Relaxed surfaces of RbBa2Ca2H9 (R-3m)

Miller indices refer to the conventional cell with roughly a = 6.2 Å, c = 21.3 Å. A slab's termination, or an adsorbate's site, needn't be the most stable one. Unless it was free, the lattice is the bulk crystal's, which may come from another functional.

A (11-23) slab (16 Ba, 16 Ca, 72 H and 8 Rb atoms), relaxed in r2SCAN+rVV10 with the first 40 atoms held:
112
Lattice="10.7181 0 0 -3.5727 15.1564 0 0 0 27.1977" pbc="T T F"
Ba 0 6.561 11.794
H 5.198 6.644 11.757
Ba -1.786 14.139 11.794
H 3.411 14.222 11.757
H 2.68 1.895 12.187
H 8.039 1.895 12.187
H 0.893 9.473 12.187
H 6.252 9.473 12.187
H 9.093 4.724 12.616
Ba 3.573 4.807 12.579
H 7.307 12.302 12.616
Ba 1.786 12.385 12.579
Ca 7.145 3.816 13.022
H 2.76 7.218 13.042
Ca 5.359 11.394 13.022
H 0.974 14.796 13.042
H 8.119 7.332 13.297
H 6.333 14.911 13.297
Rb 0 2.527 13.599
H 5.359 2.527 13.599
Rb -1.786 10.105 13.599
H 3.573 10.105 13.599
H 0.812 5.299 13.9
H -0.974 12.877 13.9
Ca 3.573 1.237 14.175
H 6.172 5.413 14.156
Ca 1.786 8.816 14.175
H 4.385 12.991 14.156
Ba 7.145 0.246 14.619
H 1.625 0.329 14.582
Ba 5.359 7.824 14.619
H -0.161 7.907 14.582
H 2.68 3.158 15.011
H 8.039 3.158 15.011
H 0.893 10.736 15.011
H 6.252 10.736 15.011
H 3.734 5.987 15.44
Ba 8.932 6.07 15.403
H 1.948 13.566 15.44
Ba 7.145 13.648 15.403
H 1.563 13.704 7.776
H 5.745 12.168 7.936
Rb 7.037 14.82 7.952
H 0.534 3.241 8.512
H 6.838 3.494 8.456
H -1.08 10.839 8.489
H 3.225 3.828 9.046
Ca 1.473 5.354 8.988
Ca -0.098 12.901 8.959
Ba 3.636 13.035 9.126
Ba 5.422 5.413 9.23
H 2.604 0.264 9.431
H 8.168 0.527 9.355
H 6.136 8.147 9.399
H -2.206 13.173 9.363
H -0.582 5.571 9.502
H 1.075 7.695 9.502
H 1.633 11.326 9.713
Ba 7.24 11.087 9.795
Ba 8.919 3.389 9.851
Ca 1.903 2.272 10.028
Ca 0.084 9.728 10.003
H 3.074 6.065 10.277
H 6.142 13.407 10.323
Rb 5.393 1.146 10.361
H 7.601 5.526 10.569
H 0.009 1.251 10.743
H 0.835 13.74 10.704
Rb 3.582 8.769 10.759
H -1.696 8.72 10.86
H 1.197 4.243 11.016
H -0.829 11.633 11.02
H 4.235 11.467 11.09
H 5.65 3.851 11.245
Ca 7.173 7.561 11.327
Ca 5.37 15.12 11.403
Ca -0.011 12.668 15.794
Ca 1.758 5.07 15.871
H 3.282 8.78 15.953
H 4.697 1.164 16.107
H 9.76 0.998 16.177
H 7.735 8.388 16.181
H -0.091 3.911 16.338
Rb 5.35 3.863 16.439
H -1.796 11.38 16.454
H 4.524 14.048 16.494
H 1.331 7.105 16.628
Rb 3.538 11.485 16.836
H 5.857 6.566 16.921
H -0.783 14.381 16.875
Ca 8.848 2.903 17.195
Ca 7.029 10.359 17.17
Ba 0.013 9.242 17.346
Ba 1.692 1.544 17.403
H 7.299 1.306 17.484
H 7.857 4.937 17.695
H -1.204 7.061 17.695
H 2.795 4.484 17.799
H 0.764 12.104 17.843
H 6.328 12.367 17.767
H -3.153 14.614 17.835
Ba 3.51 7.219 17.967
Ba 1.723 14.753 18.072
Ca 7.459 7.277 18.209
H 5.706 8.803 18.152
Ca 5.457 14.887 18.239
H 10.012 1.792 18.709
H 2.094 9.137 18.742
H 8.397 9.39 18.686
Rb -1.678 12.967 19.245
H 3.187 0.463 19.262
H 3.796 14.083 19.421

A (11-23) slab (8 Ba, 8 Ca, 36 H and 4 Rb atoms), relaxed in r2SCAN+rVV10 with the first 22 atoms held:
56
Lattice="7.7859 0 0 2.4591 10.4322 0 0 0 26.8961" pbc="T T F"
H 3.933 1.743 11.331
Ca 2.074 8.688 11.351
Ba 1.4 1.505 11.794
H 2.512 6.583 11.757
H 6.556 3.043 12.187
H 7.786 8.259 12.187
Ba 3.927 4.58 12.579
H 5.274 9.935 12.616
H 1.393 4.343 13.042
Ca 5.712 7.83 13.022
H 2.512 9.585 13.297
Rb 5.327 0.58 13.599
H 6.556 5.796 13.599
H 2.815 2.006 13.9
Ca 7.401 3.761 14.175
H 3.933 7.249 14.156
H 7.839 1.657 14.582
Ba 9.186 7.011 14.619
H 5.327 3.333 15.011
H 6.556 8.549 15.011
H 2.815 5.008 15.44
Ba 3.927 10.086 15.403
H 2.606 4.622 7.703
H 5.02 8.352 7.924
Rb 2.675 10.262 7.954
H 4.756 1.379 8.532
Ca 2.897 2.851 8.927
Ba 3.679 6.499 9.089
H 9.05 7.985 9.326
H 2.213 0.852 9.367
H 8.078 2.603 9.449
H 4.8 4.158 9.774
Ba 6.369 9.517 9.846
Ca 5.961 2.299 10.158
H 3.886 9.001 10.251
Rb 7.884 5.428 10.644
H 6.62 0.258 10.726
H 2.371 3.926 10.706
H 5.417 6.808 11.03
Ca 3.166 2.872 15.847
H 7.808 5.227 15.908
H 9.115 9.452 16.19
H 4.011 0.818 16.365
H 1.082 2.939 16.603
Rb 5.242 6.01 16.608
H 2.719 7.191 16.938
Ca 6.988 9.248 17.256
Ba 6.49 2.111 17.385
H 0.612 0.452 17.684
H 4.785 8.789 17.691
H 3.922 3.659 17.786
Ba 1.511 5.064 17.958
H 8.239 7.571 18.131
Ca 2.363 8.928 18.189
H 7.078 4.174 18.699
H 8.378 10.281 18.669

A (10-11) slab (4 Ba, 4 Ca, 18 H and 2 Rb atoms), relaxed in r2SCAN+rVV10 with the first 13 atoms held:
28
Lattice="6.1881 0 0 -3.0941 7.1447 0 0 0 25.3064" pbc="T T F"
H 1.547 0.67 10.544
H 4.641 0.67 10.544
Ca 0 2.261 11.056
H 1.687 3.468 11.75
H 4.501 3.468 11.75
Ba 3.094 5.619 12.034
H 0 5.747 12.167
H 0 1.34 13.139
Rb 3.094 1.34 13.139
H 3.094 4.077 14.11
Ba 0 4.205 14.244
H -1.407 6.357 14.527
H 1.407 6.357 14.527
Rb 0 0.022 8.012
H 3.094 0.488 8.074
H 0 2.698 8.873
Ba 3.094 2.878 9.379
H -1.857 5.125 9.54
H 1.857 5.125 9.54
Ca 0 6.198 9.918
Ca 0 0.518 15.276
H 1.731 1.87 15.872
H 4.457 1.87 15.872
Ca 3.094 3.78 16.26
H -1.157 4.565 16.539
H 1.157 4.565 16.539
Ba 0 6.688 16.853
H 3.094 6.517 17.209

A (01-15) slab (8 Ba, 8 Ca, 36 H and 4 Rb atoms), relaxed in r2SCAN+rVV10 with the first 22 atoms held:
56
Lattice="6.1881 0 0 3.0941 11.2974 0 0 0 29.0261" pbc="T T F"
H 6.188 0.19 12.489
Ba 3.094 0.117 12.66
Ca 3.094 4.784 12.85
H 3.094 7.061 12.872
Rb 6.188 7.061 12.872
Ca 3.094 9.338 12.895
Ba 6.188 2.706 13.085
H 3.094 2.634 13.255
H 4.781 9.177 14.278
H 7.595 9.177 14.278
H 1.547 4.942 14.513
H 4.641 4.942 14.513
H 1.687 0.707 14.748
H 4.501 0.707 14.748
H 6.188 7.25 15.771
Ba 3.094 7.178 15.941
Ca 6.188 0.547 16.131
Rb 3.094 2.824 16.154
H 6.188 2.824 16.154
Ca 6.188 5.101 16.176
Ba 6.188 9.767 16.367
H 3.094 9.695 16.537
H 5.067 2.346 8.24
H 4.405 8.693 8.45
H 8.025 8.866 8.452
H 2.707 4.469 9.021
Rb 3.088 11.194 9.374
Ca 3.238 2.298 9.46
Ca 6.203 9.11 9.492
Ba 6.189 4.304 9.554
H 3.089 0.087 9.799
H 6.463 6.883 9.835
Ba 3.054 7.151 9.83
H 1.34 2.241 10.658
H 4.716 2.366 11.031
H 4.593 5.175 11.304
H 4.659 9.149 11.254
H 7.726 9.174 11.259
H 7.382 4.718 11.758
H 4.288 5.166 17.268
H 1.499 4.709 17.722
H 1.565 0.736 17.772
H 4.632 0.711 17.767
H 7.81 7.518 17.995
H 4.434 7.644 18.368
Ba 6.148 2.733 19.196
H 3.369 3.001 19.191
H 6.183 9.797 19.227
Ca 3.108 0.774 19.534
Ba 3.095 5.58 19.473
Ca 6.332 7.587 19.566
Rb 3.088 9.988 19.653
H 5.801 5.415 20.005
H 4.931 1.018 20.575
H 1.311 1.191 20.576
H 8.161 7.538 20.786

A (10-14) slab (6 Ba, 6 Ca, 27 H and 3 Rb atoms), relaxed in r2SCAN+rVV10 with the first 16 atoms held:
42
Lattice="6.1881 0 0 0 9.9455 0 0 0 27.0828" pbc="T T F"
H 1.547 1.925 11.678
H 4.641 1.925 11.678
Ca 3.094 0.301 12.071
H 1.407 8.855 12.109
H 4.781 8.855 12.109
H 3.094 6.692 12.942
Ba 0 6.871 12.989
H 0 3.85 13.541
Rb 3.094 3.85 13.541
Ba 0 0.829 14.094
H 3.094 1.008 14.141
Ca 3.094 7.399 15.012
H 1.407 8.791 14.974
H 4.781 8.791 14.974
H 1.547 5.775 15.405
H 4.641 5.775 15.405
H 2.332 5.133 8.175
H 5.102 7.173 8.284
Ca 0.225 5.456 8.694
H 0.339 2.938 9.021
Ba 2.947 2.772 9.297
H 4.689 4.501 9.623
Rb 0.011 9.572 9.704
H 3.095 0.068 9.753
Ba 3.328 6.753 10.322
H 0.598 6.84 10.383
H 1.762 4.589 10.702
Ca 6.067 3.534 11.283
H 4.801 5.229 11.792
H 4.801 2.472 15.291
Ca 6.067 4.166 15.8
H 1.762 3.112 16.381
H 0.598 0.861 16.7
Ba 3.328 0.947 16.761
H 3.095 7.633 17.33
Rb 0.011 8.074 17.379
H 4.689 3.2 17.46
Ba 2.947 4.929 17.786
H 0.339 4.763 18.062
Ca 0.225 2.245 18.389
H 5.102 0.527 18.799
H 2.332 2.568 18.907
